Relaxed structures: Fm-3m NaF(100) on P43212 ZnP2(001)

5 cells of NaF(100) on 2 of ZnP2(001), with [031] along [110]; the film is strained by −0.9% and −0.9% in the plane and +0.6% along its normal. The learned potential PET-MAD placed the film on the substrate, for up to three pairs of terminations. DFT then relaxed up to 6 Å on each side of the interface, with the rest of the substrate held and the rest of the film rigid, and the same atoms of each slab alone.

The interface (40 F, 40 Na, 32 P and 16 Zn atoms), relaxed in r2SCAN+rVV10:
128
Lattice="5.0366 5.0366 0 -5.0366 5.0366 0 0 0 50.4" pbc="T T F"
P -1.406 6.048 7.551
P 3.63 6.048 7.551
Zn -3.005 4.403 7.959
Zn 2.032 4.403 7.959
P 0.034 0.035 8.946
P 0.034 5.072 8.946
P -2.405 7.429 8.901
P 2.632 7.429 8.901
P 0.971 1.59 10.144
P 0.971 6.626 10.144
Zn -0.698 3.268 10.291
Zn -0.698 8.305 10.291
Zn -3.293 5.718 12.144
Zn 1.743 5.718 12.144
P -1.606 4.037 12.298
P 3.431 4.037 12.298
P -0.042 4.94 13.492
P -2.477 7.459 13.526
P 2.56 7.459 13.526
P -0.042 9.977 13.492
P -0.913 1.519 14.72
P -0.913 6.556 14.72
Zn 0.775 3.2 14.874
Zn 0.775 8.236 14.874
Zn -1.837 5.811 16.735
Zn 3.2 5.811 16.735
P -3.518 4.124 16.889
P 1.519 4.124 16.889
P 2.422 2.56 18.083
P -0.096 4.995 18.118
P 4.94 4.995 18.118
P 2.422 7.597 18.083
P -1.001 3.432 19.324
P -0.995 8.47 19.321
Zn 0.678 1.746 19.458
Zn 0.688 6.782 19.471
Zn -1.756 4.334 21.346
Zn 3.304 4.376 21.326
P -3.454 6.02 21.464
P 1.614 6.046 21.495
P 0.053 0.081 22.711
P 2.425 2.639 22.669
P 0.069 5.066 22.671
P -2.539 2.615 22.78
Zn -0.599 7.091 23.6
Zn -0.636 1.921 24.033
P 1.07 3.628 24.021
P 1.05 8.673 24.034
F -0.94 1.537 26.018
Na 2.035 5.473 26.582
Na -2.018 3.587 26.678
Na 0.118 9.527 26.731
Na 1.121 2.573 26.773
F 3.15 3.545 26.86
F -0.004 4.525 26.866
F -2.978 5.606 26.868
Na -0.939 6.553 26.888
F 1.109 7.474 26.902
F 1.048 2.511 29.077
F -1.929 3.506 29.066
Na 3.09 3.532 29.102
Na 0.081 4.55 29.098
Na -2.942 5.536 29.107
F 2.118 5.545 29.065
Na 1.083 7.554 29.11
F 0.065 9.604 29.068
Na -0.947 1.516 29.161
F -0.94 6.557 29.155
F -0.933 1.516 31.408
Na 1.085 2.523 31.397
Na -1.937 3.535 31.395
F 3.095 3.535 31.397
F 0.078 4.535 31.396
F -2.951 5.542 31.398
Na 2.086 5.545 31.395
Na -0.933 6.554 31.413
F 1.088 7.563 31.398
Na 0.074 9.571 31.396
Na -0.932 1.516 33.697
F 1.083 2.524 33.697
F -1.939 3.531 33.697
Na 3.098 3.531 33.697
Na 0.075 4.538 33.697
Na -2.946 5.546 33.697
F 2.09 5.546 33.697
F -0.932 6.553 33.697
Na 1.083 7.56 33.697
F 0.076 9.575 33.697
F -0.932 1.516 35.982
Na 1.083 2.524 35.982
Na -1.939 3.531 35.982
F 3.098 3.531 35.982
F 0.075 4.538 35.982
F -2.946 5.546 35.982
Na 2.09 5.546 35.982
Na -0.932 6.553 35.982
F 1.083 7.56 35.982
Na 0.076 9.575 35.982
Na -0.932 1.516 38.268
F 1.083 2.524 38.268
F -1.939 3.531 38.268
Na 3.098 3.531 38.268
Na 0.075 4.538 38.268
Na -2.946 5.546 38.268
F 2.09 5.546 38.268
F -0.932 6.553 38.268
Na 1.083 7.56 38.268
F 0.076 9.575 38.268
F -0.925 1.52 40.562
Na 1.088 2.527 40.57
Na -1.934 3.534 40.57
F 3.104 3.535 40.562
F 0.082 4.542 40.562
F -2.94 5.549 40.562
Na 2.096 5.549 40.57
Na -0.926 6.556 40.57
F 1.089 7.564 40.562
Na 0.081 9.578 40.57
Na -0.932 1.514 42.85
F 1.083 2.522 42.887
F -1.939 3.529 42.887
Na 3.097 3.529 42.85
Na 0.075 4.536 42.85
Na -2.947 5.543 42.85
F 2.091 5.544 42.887
F -0.931 6.551 42.887
Na 1.083 7.558 42.85
F 0.076 9.573 42.887

The strained slab of Fm-3m NaF(100) alone (40 F and 40 Na atoms), relaxed in r2SCAN+rVV10:
80
Lattice="5.0366 5.0366 0 -5.0366 5.0366 0 0 0 30.24" pbc="T T F"
F -0.916 1.52 7.082
Na 1.098 2.528 7.099
Na -1.924 3.535 7.1
F 3.113 3.535 7.081
F 0.09 4.542 7.083
F -2.931 5.549 7.082
Na 2.106 5.551 7.097
Na -0.917 6.558 7.099
F 1.099 7.564 7.082
Na 0.091 9.579 7.097
Na -0.916 1.523 9.387
F 1.098 2.529 9.391
F -1.924 3.536 9.392
Na 3.112 3.538 9.388
Na 0.09 4.544 9.389
Na -2.931 5.552 9.383
F 2.105 5.551 9.39
F -0.917 6.559 9.391
Na 1.098 7.567 9.387
F 0.091 9.581 9.39
F -0.917 1.523 11.688
Na 1.097 2.53 11.688
Na -1.925 3.537 11.69
F 3.113 3.538 11.688
F 0.091 4.545 11.688
F -2.931 5.553 11.688
Na 2.105 5.553 11.687
Na -0.917 6.56 11.688
F 1.098 7.567 11.688
Na 0.091 9.582 11.689
Na -0.916 1.525 13.985
F 1.098 2.532 13.985
F -1.924 3.539 13.985
Na 3.113 3.539 13.985
Na 0.091 4.547 13.985
Na -2.931 5.554 13.985
F 2.106 5.554 13.985
F -0.916 6.561 13.985
Na 1.098 7.569 13.985
F 0.091 9.583 13.985
F -0.916 1.525 16.271
Na 1.098 2.532 16.271
Na -1.924 3.539 16.271
F 3.113 3.539 16.271
F 0.091 4.547 16.271
F -2.931 5.554 16.271
Na 2.106 5.554 16.271
Na -0.916 6.561 16.271
F 1.098 7.569 16.271
Na 0.091 9.583 16.271
Na -0.916 1.525 18.556
F 1.098 2.532 18.556
F -1.924 3.539 18.556
Na 3.113 3.539 18.556
Na 0.091 4.547 18.556
Na -2.931 5.554 18.556
F 2.106 5.554 18.556
F -0.916 6.561 18.556
Na 1.098 7.569 18.556
F 0.091 9.583 18.556
F -0.91 1.528 20.851
Na 1.104 2.535 20.858
Na -1.918 3.543 20.858
F 3.119 3.543 20.851
F 0.097 4.55 20.851
F -2.925 5.558 20.851
Na 2.111 5.557 20.858
Na -0.911 6.565 20.858
F 1.105 7.572 20.851
Na 0.096 9.587 20.858
Na -0.917 1.522 23.139
Na 3.112 3.537 23.139
Na 0.09 4.544 23.139
Na -2.931 5.552 23.139
Na 1.098 7.566 23.139
F 1.099 2.53 23.176
F -1.923 3.538 23.176
F 2.106 5.552 23.176
F -0.916 6.56 23.176
F 0.091 9.582 23.176
